Relaxed structures: Fm-3m Ca(111) on P63/mmc Ti(0001)

4 cells of Ca(111) on 7 of Ti(0001), with [1-10] along [5-4-10]; the film is strained by −1.3% and −1.3% in the plane and +0.3% along its normal. The learned potential PET-MAD placed the film on the substrate, for up to three pairs of terminations. DFT then relaxed up to 6 Å on each side of the interface, with the rest of the substrate held and the rest of the film rigid, and the same atoms of each slab alone.

The interface (Ca16Ti35), relaxed in r2SCAN+rVV10:
51
Lattice="-1.465 7.6124 0 -5.86 -5.0749 0 0 0 35.84" pbc="T T F"
Ti -5.869 -1.69 7.125
Ti -2.939 -1.69 7.125
Ti -4.404 0.847 7.125
Ti -1.474 0.847 7.125
Ti -5.869 3.385 7.125
Ti -2.939 3.385 7.125
Ti -1.474 5.922 7.125
Ti -5.86 -3.384 9.296
Ti -4.395 -0.847 9.296
Ti -1.465 -0.847 9.296
Ti -5.86 1.691 9.296
Ti -2.93 1.691 9.296
Ti -4.395 4.228 9.296
Ti -1.465 4.228 9.296
Ti -5.86 -1.692 11.655
Ti -2.93 -1.692 11.655
Ti -4.395 0.846 11.655
Ti -1.465 0.846 11.655
Ti -5.86 3.383 11.655
Ti -2.93 3.383 11.655
Ti -1.465 5.921 11.655
Ti -5.856 -3.374 13.985
Ti -4.388 -0.862 13.993
Ti -1.45 -0.844 13.995
Ti -5.864 1.697 14.013
Ti -2.943 1.696 13.965
Ti -4.41 4.228 13.99
Ti -1.473 4.239 14.056
Ti -1.486 0.902 16.135
Ti -5.836 -1.709 16.233
Ti -2.868 -1.706 16.193
Ti -4.379 0.79 16.163
Ti -3.016 3.341 16.209
Ti -5.88 3.405 16.248
Ti -1.448 5.974 16.261
Ca -4.049 -2.129 19.07
Ca -1.126 0.354 19.074
Ca -4.763 1.679 19.068
Ca -1.827 4.171 19.058
Ca -6.238 -2.578 22.382
Ca -3.309 -0.031 22.396
Ca -6.966 1.23 22.383
Ca -4.037 3.778 22.378
Ca -5.502 -0.448 25.64
Ca -2.572 2.089 25.64
Ca -6.235 3.358 25.64
Ca -3.305 5.896 25.64
Ca -4.038 -2.135 28.796
Ca -1.108 0.403 28.796
Ca -4.771 1.672 28.796
Ca -1.841 4.209 28.796

The strained slab of Fm-3m Ca(111) alone (Ca16), relaxed in r2SCAN+rVV10:
16
Lattice="-1.465 7.6124 0 -5.86 -5.0749 0 0 0 23.04" pbc="T T F"
Ca -4.051 -2.158 6.776
Ca -1.122 0.381 6.773
Ca -4.784 1.649 6.773
Ca -1.854 4.186 6.772
Ca -6.248 -2.573 9.909
Ca -3.316 -0.035 9.909
Ca -6.98 1.233 9.907
Ca -4.05 3.77 9.911
Ca -5.511 -0.461 13.112
Ca -2.581 2.076 13.112
Ca -6.243 3.345 13.112
Ca -3.313 5.883 13.112
Ca -4.047 -2.147 16.268
Ca -1.117 0.39 16.268
Ca -4.779 1.659 16.268
Ca -1.849 4.196 16.268
